Relaxed point defects in KIn2Sc3Se2S4 (C2/m)

Each is one defect in a periodic cell, named by the atoms that it adds and removes. Nearby atoms may have rearranged, and its site needn't be the most stable one. Unless it was free, the lattice is the bulk crystal's, which may come from another functional.

S in place of one K atom (In8K3S17Sc12Se8, charge +1), loosely relaxed in r2SCAN+rVV10:
48
Lattice="-5.547 -5.7209 7.4729 -5.547 5.7209 7.4729 -7.6374 -5.7209 -7.3779" pbc="T T T"
Sc -8.711 -3.714 -3.685
S -10.904 -7.618 -2.276
S -7.594 -1.849 -2.331
S -10.883 -3.729 -2.248
Se -7.595 -5.67 -2.09
K -9.85 -5.691 0.023
In -6.575 -3.596 -0.014
In -10.261 -1.874 -0.005
In -13.153 -8.02 0.108
In -3.368 -1.861 0.25
Se -12.167 -5.592 2.085
Se -2.213 0.034 2.162
Se -8.795 0.011 2.257
S -12.072 -9.545 2.38
S -8.759 -7.594 2.394
S -8.832 -3.735 2.353
S -12.126 -1.873 2.391
S -5.555 -1.768 2.467
Sc -7.766 -5.59 3.712
Sc -4.495 -3.689 3.74
Sc -10.942 -7.746 3.783
Sc -14.296 -5.704 3.837
Sc -11.028 -3.679 3.798
Sc -7.757 -1.97 3.79
Sc -14.265 -1.909 3.818
Sc -11.002 0.007 3.777
Sc -4.336 0.082 3.795
Sc -7.725 1.93 3.751
S -13.207 -3.803 5.187
S -6.624 -3.801 5.161
S -9.904 -1.891 5.193
S -9.889 1.918 5.174
Se -9.914 -5.682 5.271
Se -16.51 -5.647 5.323
Se -6.486 0.227 5.585
S -5.932 3.991 7.021
In -8.722 -3.819 7.4
K -12.15 -5.711 7.504
In -15.524 -3.773 7.533
K -8.997 -0.063 7.457
In -12.192 -2.036 7.578
In -5.878 1.65 7.822
S -7.689 -1.853 9.728
Se -11.125 0.045 9.651
S -7.733 1.913 9.677
S -11.067 -3.801 9.841
Sc -9.829 -1.947 11.096
S -12.046 -1.841 12.513

S in place of one K atom (In8K3S17Sc12Se8, charge +3), relaxed in r2SCAN+rVV10:
48
Lattice="-5.547 -5.7209 7.4729 -5.547 5.7209 7.4729 -7.6374 -5.7209 -7.3779" pbc="T T T"
Sc -8.612 -3.69 -3.666
S -7.519 -1.844 -2.3
S -10.862 -7.616 -2.241
Se -7.546 -5.713 -2.155
S -10.825 -3.59 -2.033
In -6.527 -3.636 -0.203
In -11.214 -1.779 -0.196
K -9.761 -5.712 0.041
In -13.141 -8.048 0.111
In -3.56 -1.846 0.387
Se -12.13 -5.605 2.068
S -11.976 -1.869 2.237
Se -8.793 -0.006 2.184
Se -2.227 0.098 2.237
S -8.799 -3.736 2.276
S -12.036 -9.535 2.359
S -8.729 -7.606 2.38
S -5.526 -1.723 2.531
Sc -7.76 -5.573 3.675
Sc -7.77 -1.997 3.748
Sc -7.706 1.907 3.717
Sc -10.901 -7.753 3.777
Sc -10.936 -3.71 3.754
Sc -4.513 -3.644 3.798
Sc -14.304 -1.906 3.787
Sc -10.93 0.047 3.758
Sc -14.196 -5.715 3.862
Sc -4.326 0.081 3.895
S -13.128 -3.747 5.102
S -6.633 -3.801 5.161
S -9.89 -1.888 5.151
S -9.839 1.908 5.17
Se -9.882 -5.701 5.257
Se -16.436 -5.661 5.462
Se -6.51 0.173 5.577
S -6.173 3.903 7.019
In -8.7 -3.821 7.316
K -12.138 -5.664 7.481
K -9.037 -0.125 7.451
In -12.142 -2.045 7.586
In -15.426 -3.681 7.689
In -6.039 1.482 7.845
Se -11.053 0.059 9.73
S -7.767 1.891 9.72
S -7.653 -1.847 9.787
S -10.999 -3.814 9.899
Sc -9.812 -1.923 11.072
S -12.062 -1.855 12.476

S in place of one K atom (In8K3S17Sc12Se8, charge -1), loosely relaxed in r2SCAN+rVV10:
48
Lattice="-5.547 -5.7209 7.4729 -5.547 5.7209 7.4729 -7.6374 -5.7209 -7.3779" pbc="T T T"
Sc -8.685 -3.665 -3.52
S -10.935 -7.588 -2.277
S -10.93 -3.87 -2.285
S -7.573 -1.862 -2.175
Se -7.57 -5.713 -1.993
In -3.056 -1.968 -0.285
K -9.964 -5.718 0.037
In -6.437 -3.673 0.042
In -10.104 -1.962 0.095
K -6.459 0.004 0.064
In -13.291 -8.051 0.255
In -13.265 -3.422 0.27
S -1.233 -0.003 0.331
Se -8.868 -0.017 2.095
Se -12.164 -5.735 2.226
S -8.82 -7.612 2.299
S -8.827 -3.817 2.282
S -5.488 -1.875 2.33
S -12.137 -9.524 2.445
S -12.14 -1.893 2.448
Se -2.059 0.004 2.382
Sc -7.674 -5.714 3.662
Sc -10.991 -3.759 3.744
Sc -4.404 -3.725 3.73
Sc -7.688 -1.968 3.676
Sc -7.697 1.961 3.671
Sc -10.984 -7.682 3.761
Sc -11.007 0.003 3.776
Sc -4.517 -0.001 3.764
Sc -14.296 -5.721 3.896
Sc -14.232 -2.046 3.958
S -6.618 -3.818 5.036
S -6.621 3.812 5.04
S -9.871 -1.891 5.092
S -9.873 1.879 5.095
Se -9.815 -5.71 5.305
S -13.125 -3.862 5.287
Se -6.623 0.002 5.272
Se -16.549 -5.706 5.445
In -8.601 -3.749 7.196
In -12.005 -2.037 7.5
K -8.742 -0.002 7.499
In -15.605 -3.754 7.576
Se -11.018 -0.01 9.615
S -11.034 -3.833 9.806
S -7.72 -1.884 9.895
S -7.72 1.897 9.888
Sc -9.939 -1.992 11.22

S in place of one K atom (In8K3S17Sc12Se8, charge -3), loosely relaxed in r2SCAN+rVV10:
48
Lattice="-5.547 -5.7209 7.4729 -5.547 5.7209 7.4729 -7.6374 -5.7209 -7.3779" pbc="T T T"
S -6.57 -3.825 -4.807
Sc -8.784 -3.72 -3.512
S -11.02 -7.663 -2.246
S -11.022 -3.774 -2.246
S -7.67 -1.844 -2.187
Se -7.649 -5.714 -1.901
In -2.689 -1.694 -0.077
K -10.087 -5.69 0.034
S -13.166 -11.418 0.094
In -13.15 -8.46 0.085
In -6.612 -3.611 0.055
In -10.707 -1.523 0.169
Se -8.932 -0.011 2.205
S -8.9 -7.647 2.29
Se -12.118 -5.737 2.284
S -8.904 -3.774 2.294
S -5.505 -1.827 2.268
Se -2.209 -0.01 2.419
S -12.136 -1.877 2.682
Sc -7.735 -5.712 3.57
Sc -4.405 -3.716 3.581
Sc -7.71 -1.952 3.695
Sc -7.717 1.954 3.682
Sc -14.274 -5.732 3.78
Sc -4.453 0.009 3.77
Sc -11.008 -7.67 3.885
Sc -11.017 -3.772 3.861
Sc -14.326 -1.994 3.968
Sc -10.994 0.004 3.996
S -6.598 -3.841 4.882
Se -16.516 -5.694 5.124
S -13.232 -3.887 5.282
S -9.821 -1.942 5.266
Se -6.609 0.019 5.272
S -9.823 1.938 5.281
Se -9.797 -5.707 5.366
In -8.146 -4.133 7.412
K -12.146 -5.716 7.515
In -12.129 -2.107 7.504
K -8.639 -0.04 7.524
In -5.56 2.565 7.454
In -15.955 -4.003 7.609
Se -11.083 -0.005 9.459
S -11.053 -3.869 9.742
S -7.705 -1.95 9.801
S -7.703 1.949 9.79
Sc -9.936 -1.994 11.07
S -12.143 -1.887 12.372

S in place of one K atom (In8K3S17Sc12Se8, charge -2, atomic moments summing to 0.7 μB), loosely relaxed in r2SCAN+rVV10:
48
Lattice="-5.547 -5.7209 7.4729 -5.547 5.7209 7.4729 -7.6374 -5.7209 -7.3779" pbc="T T T"
S -6.556 -3.786 -4.845
Sc -8.781 -3.724 -3.608
S -11.002 -7.634 -2.334
S -11.014 -3.835 -2.326
S -7.701 -1.862 -2.226
Se -7.697 -5.715 -2.005
In -13.117 -8.381 0.021
K -10.057 -5.73 0.043
In -3.058 -1.942 0.009
In -6.728 -3.657 0.062
In -10.413 -1.772 0.336
Se -2.157 0 2.145
Se -12.115 -5.732 2.309
S -5.557 -1.864 2.259
Se -8.913 0.001 2.25
S -8.864 -7.596 2.419
S -8.867 -3.814 2.393
S -12.105 -1.889 2.606
Sc -4.418 -3.731 3.59
Sc -7.727 -5.713 3.724
Sc -4.412 -0.002 3.652
Sc -14.288 -5.719 3.778
Sc -14.325 -1.993 3.845
Sc -7.725 -1.97 3.76
Sc -7.73 1.984 3.764
Sc -11.02 -7.652 3.917
Sc -11.034 -3.769 3.877
Sc -11.023 0.006 3.95
S -6.588 -3.832 5.016
S -6.567 3.822 5.065
Se -16.573 -5.713 5.154
S -13.241 -3.856 5.221
S -9.86 -1.913 5.277
Se -6.554 0.029 5.275
S -9.866 1.912 5.286
Se -9.841 -5.689 5.458
In -5.455 2.274 7.188
K -12.252 -5.719 7.503
S -17.848 -5.523 7.497
In -8.618 -3.777 7.475
K -8.7 -0.02 7.51
In -12.323 -2.069 7.558
In -15.693 -3.863 7.702
Se -11.137 -0.014 9.512
S -11.102 -3.837 9.726
S -7.744 -1.913 9.79
S -7.743 1.916 9.76
Sc -9.958 -1.986 11.083

S in place of one K atom (In8K3S17Sc12Se8, charge -4, atomic moments summing to 0.5 μB), loosely relaxed in r2SCAN+rVV10:
48
Lattice="-5.547 -5.7209 7.4729 -5.547 5.7209 7.4729 -7.6374 -5.7209 -7.3779" pbc="T T T"
S -6.566 -3.847 -4.794
Sc -8.773 -3.711 -3.506
S -11.018 -7.653 -2.248
S -11.026 -3.76 -2.249
S -7.663 -1.821 -2.203
Se -7.628 -5.701 -1.878
In -2.262 -1.523 -0.067
K -10.065 -5.687 0.045
In -6.574 -3.584 0.028
K -6.573 -0.02 0.049
In -13.143 -8.702 0.107
In -11.005 -1.484 0.187
Se -8.916 -0.019 2.249
S -8.907 -7.656 2.261
Se -12.148 -5.7 2.265
S -8.907 -3.762 2.287
S -5.51 -1.816 2.303
Se -2.189 0.02 2.474
S -12.15 -1.866 2.718
Sc -7.751 -5.706 3.556
Sc -4.412 -3.712 3.589
Sc -7.709 -1.964 3.688
Sc -7.729 1.957 3.677
Sc -14.301 -5.711 3.787
Sc -4.432 0.015 3.779
Sc -11.022 -7.678 3.864
Sc -11.019 -3.769 3.861
Sc -14.331 -1.984 3.985
Sc -10.978 0.004 4.001
S -6.625 -3.851 4.878
Se -16.537 -5.681 5.12
Se -9.828 -5.718 5.279
S -13.224 -3.886 5.3
S -9.814 -1.948 5.283
Se -6.596 0.047 5.296
S -9.829 1.95 5.265
In -5.558 2.082 7.38
S -5.593 -5.693 7.462
In -8.322 -4.018 7.462
In -15.813 -3.919 7.539
In -12.125 -2.117 7.512
K -8.668 0.009 7.523
Se -11.095 0.012 9.446
S -11.053 -3.873 9.741
S -7.714 -1.925 9.82
S -7.708 1.962 9.82
Sc -9.935 -1.974 11.063
S -12.135 -1.882 12.322

S in place of one Sc atom (In8K4S17Sc11Se8, charge +1), loosely relaxed in r2SCAN+rVV10:
48
Lattice="-5.547 -5.7209 7.4729 -5.547 5.7209 7.4729 -7.6374 -5.7209 -7.3779" pbc="T T T"
S -9.494 -3.808 -3.852
S -10.962 -7.566 -2.42
S -10.937 -3.879 -2.323
Se -7.719 -5.778 -2.16
S -7.572 -1.765 -2.049
In -3.158 -1.935 -0.553
In -9.773 -1.968 -0.258
In -6.738 -3.733 -0.041
K -9.872 -5.767 0.095
K -13.03 -11.314 0.192
In -13.094 -3.746 0.474
Se -2.514 -0.5 1.537
Se -12.105 -5.776 2.321
S -5.649 -1.977 2.255
Se -8.87 0.012 2.3
S -8.839 -3.852 2.41
S -12.111 -1.893 2.398
S -11.996 -9.525 2.514
S -8.851 -7.61 2.54
Sc -4.451 -0.06 3.508
Sc -4.402 -3.76 3.624
Sc -14.313 -2.019 3.749
Sc -7.719 -5.677 3.771
Sc -10.988 -3.719 3.775
Sc -7.714 -1.995 3.756
Sc -11.086 -0.02 3.83
Sc -7.663 1.95 3.784
Sc -11.083 -7.704 3.921
Sc -14.215 -5.724 3.973
S -6.545 -3.823 5.148
S -13.166 -3.764 5.173
S -9.915 -1.898 5.208
Se -6.518 -0.024 5.269
S -6.649 3.839 5.306
Se -16.488 -5.668 5.401
Se -9.844 -5.65 5.482
S -9.814 1.983 5.485
In -5.353 -2.026 7.053
In -12.184 -1.964 7.162
In -8.719 -3.687 7.41
K -8.781 -0.16 7.54
K -12.167 -5.536 7.606
In -15.522 -3.595 8.088
Se -11.111 -0.057 9.683
S -7.691 1.727 9.742
S -11.08 -3.74 9.863
S -7.8 -1.995 10.029
Sc -10.052 -1.886 11.284

S in place of one Sc atom (In8K4S17Sc11Se8, charge -1), loosely relaxed in r2SCAN+rVV10:
48
Lattice="-5.547 -5.7209 7.4729 -5.547 5.7209 7.4729 -7.6374 -5.7209 -7.3779" pbc="T T T"
S -8.404 -3.731 -3.004
S -7.455 -1.988 -2.372
S -10.9 -7.62 -2.206
Se -7.462 -5.635 -2.125
S -11.392 -3.825 -1.942
K -9.835 -5.696 -0.025
In -9.893 -2.069 -0.017
In -3.356 -2.04 0.251
In -13.396 -7.809 0.447
In -6.559 -3.633 0.419
S -11.736 -9.527 1.955
Se -12.174 -5.736 2.084
Se -8.715 -0.061 2.121
Se -2.324 -0.063 2.147
S -12.123 -1.893 2.241
S -8.686 -7.562 2.278
S -8.804 -3.84 2.314
S -5.531 -1.89 2.417
Sc -10.884 -7.723 3.564
Sc -10.925 0.019 3.553
Sc -14.349 -5.733 3.722
Sc -11.031 -3.736 3.684
Sc -14.326 -1.984 3.726
Sc -7.718 1.962 3.741
Sc -7.725 -5.683 3.781
Sc -4.457 -3.735 3.847
Sc -7.754 -2.007 3.795
Sc -4.434 0.013 3.848
S -9.899 1.883 4.996
S -13.169 -3.849 5.051
S -9.962 -1.877 5.051
S -6.681 3.857 5.134
Se -9.937 -5.738 5.216
S -6.639 -3.838 5.161
Se -6.684 -0.046 5.285
Se -16.428 -5.71 5.484
In -5.782 2.002 7.25
K -12.058 -5.698 7.441
K -5.65 -5.712 7.432
K -8.952 0.025 7.397
In -15.263 -3.715 7.574
In -12.171 -2.05 7.714
In -8.823 -3.642 7.882
Se -11.086 0.008 9.677
S -11.051 -3.808 9.829
S -7.883 1.887 9.847
S -7.9 -1.838 9.856
Sc -9.979 -1.989 11.341

S in place of one Sc atom (In8K4S17Sc11Se8, charge -3), loosely relaxed in r2SCAN+rVV10:
48
Lattice="-5.547 -5.7209 7.4729 -5.547 5.7209 7.4729 -7.6374 -5.7209 -7.3779" pbc="T T T"
S -9.228 -5.206 -3.98
S -10.946 -7.636 -2.128
Se -7.39 -5.773 -1.798
S -11.288 -3.721 -1.847
In -3.34 -2.168 -0.413
In -9.597 -2.074 -0.435
In -6.521 -3.609 0.036
K -13.169 -11.403 0.115
K -9.858 -5.716 0.074
In -13.439 -7.805 0.502
Se -2.682 -0.16 1.536
Se -12.178 -5.688 2.14
S -11.865 -9.491 2.173
Se -8.766 0.011 2.233
S -8.797 -3.806 2.347
S -8.784 -7.563 2.382
S -12.178 -1.845 2.361
S -5.534 -1.849 2.478
Sc -11.035 -7.661 3.72
Sc -10.999 -3.677 3.685
Sc -11.036 0.025 3.703
Sc -7.666 1.981 3.737
Sc -14.312 -5.736 3.82
Sc -7.713 -5.652 3.752
Sc -4.429 -3.689 3.799
Sc -7.678 -1.98 3.798
Sc -4.221 0.038 3.841
Sc -14.326 -1.941 3.881
S -13.107 -3.819 5.138
S -9.912 -1.846 5.073
S -9.89 1.903 5.074
S -13.084 -7.515 5.176
S -6.61 -3.831 5.183
S -6.687 3.896 5.19
Se -9.898 -5.652 5.313
Se -6.597 0.008 5.322
Se -16.437 -5.69 5.489
In -12.009 -2.136 7.223
In -5.719 2.061 7.331
K -8.862 0.068 7.501
K -12.041 -5.674 7.574
In -15.295 -3.669 7.805
In -9.041 -3.421 7.777
Se -11.073 0.024 9.697
S -7.879 -1.83 9.878
S -7.821 1.926 9.914
S -10.985 -3.819 9.974
Sc -9.944 -1.943 11.333

S in place of one Sc atom (In8K4S17Sc11Se8, charge -5), relaxed in r2SCAN+rVV10:
48
Lattice="-5.547 -5.7209 7.4729 -5.547 5.7209 7.4729 -7.6374 -5.7209 -7.3779" pbc="T T T"
Sc -8.817 -3.685 -3.697
S -10.747 -7.464 -2.266
S -10.978 -3.843 -2.336
S -7.639 -2.024 -2.167
Se -7.528 -5.76 -2.135
In -10.067 -1.531 -0.498
In -6.397 -3.698 -0.331
K -9.792 -5.428 0.003
K -6.536 -0.101 -0.047
In -13.005 -7.919 0.187
In -13.245 -3.868 0.474
In -3.515 -2.157 0.549
Se -8.774 0.001 2.116
Se -12.054 -5.758 2.156
Se -2.252 -0.049 2.159
S -8.708 -3.82 2.295
S -12.109 -1.896 2.297
S -12.222 -9.539 2.492
S -8.919 -7.597 2.46
S -5.413 -1.997 2.502
Sc -10.922 -3.804 3.639
Sc -10.955 -0.001 3.641
Sc -7.68 -5.741 3.717
Sc -7.63 -2.02 3.712
Sc -7.722 1.941 3.7
Sc -11.082 -7.694 3.809
Sc -14.207 -2.044 3.767
Sc -4.415 -0.026 3.758
Sc -4.155 -3.972 4.157
S -16.243 -6.154 4.653
S -9.81 -1.872 4.977
S -6.585 3.739 4.998
S -13.008 -3.826 5.065
S -9.883 1.814 5.102
Se -9.9 -5.734 5.229
S -6.609 -3.891 5.18
Se -6.607 -0.024 5.261
Se -16.7 -4.349 6.989
In -11.805 -2.097 7.146
K -5.869 5.37 7.33
In -14.554 -3.033 7.368
K -8.795 -0.062 7.473
In -8.942 -3.757 7.626
S -7.822 -2.193 9.483
S -11.137 -4.007 9.716
Se -11.06 0.023 9.651
S -7.777 1.965 9.739
Sc -10.004 -2.06 10.982

S in place of one Sc atom (In8K4S17Sc11Se8, charge -2, atomic moments summing to 0.7 μB), relaxed in r2SCAN+rVV10:
48
Lattice="-5.547 -5.7209 7.4729 -5.547 5.7209 7.4729 -7.6374 -5.7209 -7.3779" pbc="T T T"
S -10.936 -7.667 -2.193
Se -7.476 -5.91 -2.135
S -11.387 -3.858 -1.883
S -8.757 -2.819 -1.929
In -6.527 -3.736 -0.216
K -9.792 -5.742 -0.049
In -10.097 -1.932 0.119
In -13.432 -7.83 0.442
In -3.359 -2.107 0.396
Se -8.787 -0.117 2.028
S -11.922 -9.555 2.105
Se -12.183 -5.775 2.058
S -8.694 -7.635 2.214
S -8.843 -3.801 2.17
S -12.155 -1.946 2.233
Se -2.323 -0.098 2.184
S -5.503 -1.907 2.372
Sc -10.852 -7.757 3.534
Sc -7.706 -5.71 3.645
Sc -10.997 -3.809 3.631
Sc -11.018 -0.034 3.613
Sc -7.706 -2.047 3.682
Sc -7.686 1.959 3.686
Sc -14.304 -5.806 3.827
Sc -4.48 -3.773 3.793
Sc -14.32 -2.003 3.808
Sc -4.418 -0.03 3.869
S -9.895 -1.945 4.998
S -9.879 1.816 4.965
S -13.135 -3.858 5.09
S -6.669 -3.869 5.082
S -6.691 3.838 5.085
Se -9.874 -5.727 5.155
Se -6.722 -0.074 5.237
S -12.666 -7.268 5.305
Se -16.48 -5.712 5.495
In -11.93 -2.101 7.014
In -5.824 1.969 7.234
K -5.736 -5.718 7.41
K -8.917 0.023 7.429
K -11.884 -5.528 7.597
In -15.381 -3.687 7.623
In -8.849 -3.641 7.979
Se -11.053 -0.028 9.674
S -7.856 -1.838 9.835
S -10.979 -3.849 9.921
S -7.843 1.831 9.896
Sc -9.965 -1.985 11.31

S in place of one Sc atom (In8K4S17Sc11Se8, charge -4, atomic moments summing to 0.7 μB), loosely relaxed in r2SCAN+rVV10:
48
Lattice="-5.547 -5.7209 7.4729 -5.547 5.7209 7.4729 -7.6374 -5.7209 -7.3779" pbc="T T T"
Sc -8.783 -3.681 -3.696
S -10.776 -7.521 -2.25
S -10.951 -3.837 -2.29
Se -7.541 -5.736 -2.16
S -7.582 -2.044 -2.176
In -9.997 -1.698 -0.408
In -6.39 -3.705 -0.327
K -0.461 -0.323 -0.07
K -9.755 -5.542 0.039
K -6.522 -0.093 -0.029
In -12.984 -7.937 0.124
In -13.211 -3.855 0.419
In -3.554 -2.122 0.494
Se -12.084 -5.766 2.147
Se -8.779 0.022 2.099
Se -2.302 -0.018 2.217
S -8.721 -3.797 2.296
S -12.111 -1.887 2.288
S -12.175 -9.533 2.418
S -8.85 -7.58 2.463
S -5.433 -1.962 2.485
Sc -10.947 -3.808 3.633
Sc -10.955 0.006 3.628
Sc -7.678 -5.714 3.731
Sc -7.642 -2.006 3.72
Sc -7.714 1.959 3.724
Sc -11.041 -7.664 3.787
Sc -14.221 -2.045 3.762
Sc -4.425 -0.028 3.812
Sc -4.218 -3.945 4.014
S -16.065 -6.062 4.624
S -9.841 -1.869 4.994
S -6.545 3.761 5.028
S -13.039 -3.82 5.085
S -9.882 1.829 5.093
Se -9.883 -5.695 5.248
S -6.626 -3.852 5.17
Se -6.606 -0.014 5.307
Se -16.734 -4.638 6.757
In -11.88 -2.099 7.051
In -14.642 -3.237 7.415
K -8.821 -0.051 7.478
In -8.958 -3.713 7.727
S -7.809 -2.098 9.564
Se -11.048 0.018 9.68
S -7.794 2.018 9.679
S -11.102 -3.951 9.766
Sc -9.967 -2.033 11.053

S in place of one In atom (In7K4S17Sc12Se8, charge +1), loosely relaxed in r2SCAN+rVV10:
48
Lattice="-5.547 -5.7209 7.4729 -5.547 5.7209 7.4729 -7.6374 -5.7209 -7.3779" pbc="T T T"
Sc -8.742 -3.828 -3.688
S -10.944 -7.666 -2.303
S -10.948 -3.919 -2.304
S -7.728 -1.954 -2.264
Se -7.656 -5.771 -2.054
In -9.938 -2.145 -0.068
In -3.229 -1.91 -0.076
K -10.093 -5.861 0.027
In -6.708 -3.764 0.058
K -13.031 -0.098 0.132
K -6.613 -0.049 0.069
In -13.18 -3.759 0.521
Se -2.167 -0.033 2.06
S -5.511 -2.013 2.295
Se -8.861 -0.068 2.265
S -12.108 -9.586 2.415
S -8.867 -7.627 2.361
Se -12.072 -5.712 2.4
S -8.887 -3.949 2.375
S -12.032 -1.937 2.575
Sc -7.74 -2.116 3.601
Sc -4.292 -0.084 3.594
Sc -4.35 -3.778 3.728
Sc -7.811 2.024 3.746
Sc -11.061 -7.733 3.829
Sc -7.777 -5.818 3.813
Sc -14.29 -5.747 3.813
Sc -14.279 -2.015 3.862
Sc -11.013 0.04 3.856
Sc -11.003 -3.809 3.966
Se -6.569 -0.117 5.05
S -6.61 -3.899 5.211
S -9.927 1.907 5.195
S -6.646 3.76 5.194
Se -16.478 -5.824 5.327
S -13.246 -3.883 5.28
S -9.679 -2.007 5.428
Se -9.864 -5.759 5.454
S -6.173 -0.781 7.104
In -7.773 -2.741 7.153
In -15.484 -3.765 7.408
K -9.009 0.314 7.536
In -12.16 -2.067 7.778
S -7.901 -2.058 9.694
Se -11.143 -0.029 9.741
S -11.167 -3.917 9.842
S -7.719 1.862 9.81
Sc -10.054 -2.102 11.223

Se in place of one K atom (In8K3S16Sc12Se9, charge -1), loosely relaxed in r2SCAN+rVV10:
48
Lattice="-5.547 -5.7209 7.4729 -5.547 5.7209 7.4729 -7.6374 -5.7209 -7.3779" pbc="T T T"
Sc -8.697 -3.668 -3.504
S -10.942 -7.59 -2.275
S -10.94 -3.864 -2.28
S -7.576 -1.862 -2.172
Se -7.566 -5.711 -1.972
In -3.123 -1.99 -0.283
K -9.996 -5.717 0.037
In -6.457 -3.676 0.053
In -10.132 -1.955 0.117
K -6.475 0.003 0.061
Se -1.09 -0.018 0.249
In -13.292 -8.105 0.25
In -13.274 -3.349 0.255
Se -8.877 -0.014 2.09
Se -12.163 -5.735 2.246
S -8.826 -7.615 2.285
S -8.833 -3.819 2.279
S -5.481 -1.868 2.323
Se -2.041 0.004 2.4
S -12.133 -9.524 2.481
S -12.132 -1.892 2.483
Sc -7.675 -5.722 3.645
Sc -4.393 -3.724 3.716
Sc -7.688 -1.957 3.666
Sc -7.698 1.956 3.656
Sc -10.98 -7.676 3.773
Sc -10.994 -3.761 3.756
Sc -10.999 0.001 3.801
Sc -4.506 0.001 3.76
Sc -14.295 -5.718 3.897
Sc -14.238 -2.045 3.975
S -6.617 -3.815 5.004
S -6.615 3.8 5.011
S -9.86 -1.897 5.109
S -9.861 1.881 5.108
Se -9.812 -5.705 5.307
S -13.127 -3.865 5.294
Se -6.616 0.009 5.26
Se -16.553 -5.709 5.431
In -8.639 -3.731 7.199
In -12.021 -2.036 7.51
K -8.714 -0.002 7.506
In -15.629 -3.756 7.591
Se -11.017 -0.01 9.603
S -11.03 -3.84 9.797
S -7.708 -1.886 9.891
S -7.71 1.903 9.882
Sc -9.931 -1.997 11.203

Se in place of one K atom (In8K3S16Sc12Se9, charge -3), loosely relaxed in r2SCAN+rVV10:
48
Lattice="-5.547 -5.7209 7.4729 -5.547 5.7209 7.4729 -7.6374 -5.7209 -7.3779" pbc="T T T"
S -6.582 -3.819 -4.81
Sc -8.802 -3.721 -3.506
S -11.038 -7.67 -2.219
S -11.031 -3.767 -2.23
S -7.674 -1.841 -2.192
Se -7.648 -5.703 -1.897
In -2.421 -1.617 -0.14
K -10.064 -5.68 0.046
In -13.181 -8.502 0.096
In -6.611 -3.595 0.082
In -10.848 -1.578 0.14
K -6.59 -0.023 0.054
In -13.199 -3.578 0.334
Se -8.944 -0.018 2.196
S -8.919 -7.642 2.279
Se -12.131 -5.708 2.286
S -8.924 -3.768 2.31
S -5.527 -1.821 2.308
Se -2.243 0 2.451
S -12.168 -1.895 2.701
Sc -7.75 -5.708 3.579
Sc -4.437 -3.714 3.601
Sc -7.728 -1.945 3.707
Sc -7.739 1.953 3.677
Sc -14.291 -5.73 3.804
Sc -4.469 0.015 3.801
Sc -11.011 -7.687 3.896
Sc -11.013 -3.758 3.894
Sc -14.348 -1.983 3.994
Sc -11.007 0.012 3.978
S -6.631 -3.833 4.897
Se -16.526 -5.689 5.138
S -13.242 -3.888 5.31
S -9.841 -1.926 5.283
Se -6.634 0.042 5.291
S -9.845 1.93 5.264
Se -9.809 -5.712 5.365
Se -5.6 -5.678 7.472
In -8.375 -3.989 7.481
In -12.141 -2.094 7.519
K -8.695 0.003 7.519
In -15.821 -3.929 7.6
Se -11.1 0.006 9.47
S -11.06 -3.871 9.742
S -7.72 -1.939 9.804
S -7.71 1.942 9.817
Sc -9.95 -1.993 11.085
S -12.149 -1.893 12.338

Se in place of one K atom (In8K3S16Sc12Se9, charge -2, atomic moments summing to 0.7 μB), relaxed in r2SCAN+rVV10:
48
Lattice="-5.547 -5.7209 7.4729 -5.547 5.7209 7.4729 -7.6374 -5.7209 -7.3779" pbc="T T T"
S -6.573 -3.82 -4.856
Sc -8.792 -3.71 -3.524
S -11.009 -3.796 -2.27
S -11.026 -7.623 -2.243
S -7.665 -1.865 -2.166
Se -7.645 -5.697 -1.919
In -2.709 -1.801 -0.246
K -10.097 -5.658 0.041
Se -0.318 -0.044 0.042
In -6.588 -3.624 0.091
In -10.655 -1.722 0.12
K -6.572 -0.024 0.056
In -13.247 -3.458 0.458
Se -8.952 -0.025 2.142
S -8.913 -7.633 2.281
Se -12.148 -5.722 2.324
S -8.916 -3.786 2.307
S -5.506 -1.84 2.29
Se -2.152 -0.011 2.359
S -12.156 -1.904 2.673
Sc -7.727 -5.712 3.582
Sc -4.426 -3.707 3.634
Sc -7.72 1.943 3.65
Sc -7.715 -1.944 3.677
Sc -4.45 0.017 3.745
Sc -11.021 -7.688 3.888
Sc -14.303 -5.729 3.882
Sc -11.01 -3.764 3.892
Sc -14.333 -1.99 4.015
Sc -11.009 0.006 3.954
S -6.632 -3.82 4.92
Se -6.614 0.02 5.234
S -9.838 1.91 5.222
Se -16.577 -5.686 5.278
S -13.217 -3.871 5.337
S -9.831 -1.918 5.253
Se -9.79 -5.717 5.38
In -8.436 -3.919 7.4
In -5.559 -2.659 7.426
In -12.098 -2.059 7.493
K -8.654 0.008 7.516
In -15.748 -3.787 7.756
Se -11.063 0.01 9.508
S -11.047 -3.858 9.728
S -7.723 -1.894 9.846
S -7.708 1.916 9.872
Sc -9.948 -1.992 11.111
S -12.169 -1.912 12.359

Se in place of one Sc atom (In8K4S16Sc11Se9, charge -1), loosely relaxed in r2SCAN+rVV10:
48
Lattice="-5.547 -5.7209 7.4729 -5.547 5.7209 7.4729 -7.6374 -5.7209 -7.3779" pbc="T T T"
Se -9.357 -4.071 -4.089
S -10.926 -7.563 -2.167
S -7.532 -1.854 -2.232
Se -7.635 -5.744 -2.146
S -11.445 -3.716 -1.659
In -3.223 -2.138 -0.29
In -9.722 -2.044 -0.253
In -6.58 -3.653 -0.187
In -13.128 -7.714 0.021
K -13.169 -11.399 0.147
K -9.815 -5.691 0.113
K -6.488 0.05 0.145
Se -2.474 -0.235 1.888
S -11.812 -9.514 2.177
Se -12.19 -5.717 2.182
Se -8.778 -0.014 2.25
S -8.794 -7.566 2.417
S -8.819 -3.801 2.388
S -12.163 -1.896 2.353
S -5.515 -1.86 2.463
Sc -11.035 -7.711 3.723
Sc -7.715 -5.662 3.74
Sc -11 -3.727 3.711
Sc -11.026 0.025 3.691
Sc -4.435 -3.717 3.803
Sc -7.671 -1.965 3.763
Sc -7.706 1.979 3.764
Sc -14.265 -5.775 3.936
Sc -14.294 -2.041 3.861
Sc -4.349 0.126 3.865
S -13.119 -3.838 5.192
S -6.627 -3.818 5.216
S -9.932 -1.875 5.154
S -9.911 1.899 5.192
S -6.752 3.902 5.23
Se -6.646 -0.014 5.348
Se -9.878 -5.679 5.354
Se -16.446 -5.686 5.532
In -8.815 -3.633 7.165
In -12.158 -2 7.229
In -5.802 2.039 7.502
K -8.854 -0.047 7.573
In -15.276 -3.687 7.838
Se -11.053 -0.018 9.766
S -11.057 -3.77 9.962
S -7.918 -2.008 9.964
S -7.821 1.796 9.973
Sc -10.055 -1.953 11.448
